Relaxed surfaces of Co3Ga (P63/mmc)

Miller indices refer to the conventional cell with roughly a = 5.1 Å, c = 4.1 Å. A slab's termination, or an adsorbate's site, needn't be the most stable one. Unless it was free, the lattice is the bulk crystal's, which may come from another functional.

A (10-10) slab (12 Co and 4 Ga atoms, net moment 18.2 μB), relaxed in RPBE:
16
Lattice="4.1752 0 0 0 5.1227 0 0 0 21.414" pbc="T T F"
Ga 1.044 2.561 6.932
Co 1.044 0 7.249
Co 3.131 1.281 7.688
Co 3.131 3.841 7.688
Co 1.044 1.325 9.247
Co 1.044 3.798 9.247
Co 3.131 0 9.86
Ga 3.131 2.561 9.992
Ga 1.044 0 11.422
Co 1.044 2.561 11.554
Co 3.131 1.237 12.167
Co 3.131 3.886 12.167
Co 1.044 1.28 13.726
Co 1.044 3.843 13.726
Co 3.131 2.561 14.165
Ga 3.131 0 14.482

A (10-10) slab with N added as an adsorbate (24 Co, 8 Ga and 1 N atoms, net moment 33.3 μB), relaxed in RPBE with the first 16 atoms held:
33
Lattice="4.1752 5.1227 0 -4.1752 5.1227 0 0 0 21.414" pbc="T T F"
Ga 1.044 2.561 5.682
Ga 1.044 7.684 5.682
Co -3.131 5.123 5.999
Co 1.044 5.123 5.999
Co -1.044 1.281 6.438
Co -1.044 3.841 6.438
Co 3.131 3.841 6.438
Co -1.044 6.404 6.438
Co 1.044 1.325 7.997
Co 1.044 3.798 7.997
Co 1.044 6.447 7.997
Co 1.044 8.921 7.997
Co -1.044 5.123 8.61
Co 3.131 5.123 8.61
Ga -1.044 2.561 8.742
Ga -1.044 7.684 8.742
Co 1.044 2.561 10.245
Ga -3.131 5.114 10.164
Ga 1.044 5.131 10.164
Co 1.044 7.684 10.264
Co -1.048 3.865 10.935
Co 3.136 3.866 10.935
Co -1.039 6.379 10.935
Co 3.127 6.38 10.935
Co 1.044 3.962 12.44
Co -3.131 6.284 12.44
Co 1.044 6.501 12.472
Co 1.044 8.867 12.472
Co -0.875 2.561 13.046
Co -1.209 7.684 13.043
Ga -1.044 5.123 13.181
Ga 3.132 5.123 13.181
N 1.05 2.561 13.546
